Relaxed surfaces of CaNd3Te4 (Pm-3m)

Miller indices refer to the conventional cell with roughly a = 6.3 Å. A slab's termination, or an adsorbate's site, needn't be the most stable one. Unless it was free, the lattice is the bulk crystal's, which may come from another functional.

A (100) slab (2 Ca, 6 Nd and 8 Te atoms), relaxed in r2SCAN with the first 8 atoms held:
16
Lattice="6.3601 0 0 0 6.3601 0 0 0 25.0601" pbc="T T F"
Te 0 0 10.94
Nd 3.18 0 10.94
Nd 0 3.18 10.94
Te 3.18 3.18 10.94
Ca 0 0 14.12
Te 3.18 0 14.12
Te 0 3.18 14.12
Nd 3.18 3.18 14.12
Te 3.18 0 7.61
Te 0 3.18 7.61
Ca 0 0 7.876
Nd 3.18 3.18 7.979
Nd 3.18 0 17.11
Nd 0 3.18 17.11
Te 0 0 17.452
Te 3.18 3.18 17.546

A (310) slab (6 Ca, 18 Nd and 24 Te atoms), relaxed in r2SCAN with the first 20 atoms held:
48
Lattice="6.3601 0 0 0 20.1124 0 0 0 29.5986" pbc="T T F"
Te 0 3.017 12.788
Nd 3.18 3.017 12.788
Te 0 13.073 12.788
Nd 3.18 13.073 12.788
Nd 0 0 13.794
Te 3.18 0 13.794
Ca 0 10.056 13.794
Te 3.18 10.056 13.794
Te 0 7.039 14.799
Nd 3.18 7.039 14.799
Te 0 17.095 14.799
Nd 3.18 17.095 14.799
Ca 0 4.022 15.805
Te 3.18 4.022 15.805
Nd 0 14.079 15.805
Te 3.18 14.079 15.805
Te 0 1.006 16.811
Nd 3.18 1.006 16.811
Te 0 11.062 16.811
Nd 3.18 11.062 16.811
Te 3.18 18.064 7.678
Nd 0 17.801 8.148
Te 0 14.841 8.656
Nd 3.18 15.134 9.027
Te 3.18 11.927 9.587
Nd 0 12.029 9.982
Te 0 8.955 10.659
Nd 3.18 18.862 10.827
Te 0 19.199 10.79
Nd 3.18 9.043 10.964
Te 3.18 5.921 11.494
Ca 0 16.072 11.7
Te 3.18 16.038 11.913
Nd 0 6.072 11.955
Te 3.18 8.106 17.656
Ca 0 18.08 17.708
Nd 0 8.03 17.866
Te 3.18 18.167 18.002
Nd 3.18 15.051 18.612
Nd 3.18 5.312 18.75
Te 0 4.899 18.83
Te 0 15.178 18.957
Ca 0 12.123 19.681
Te 3.18 12.169 19.935
Nd 3.18 9.015 20.507
Te 0 9.257 20.939
Ca 0 6.279 21.509
Te 3.18 6.111 21.858
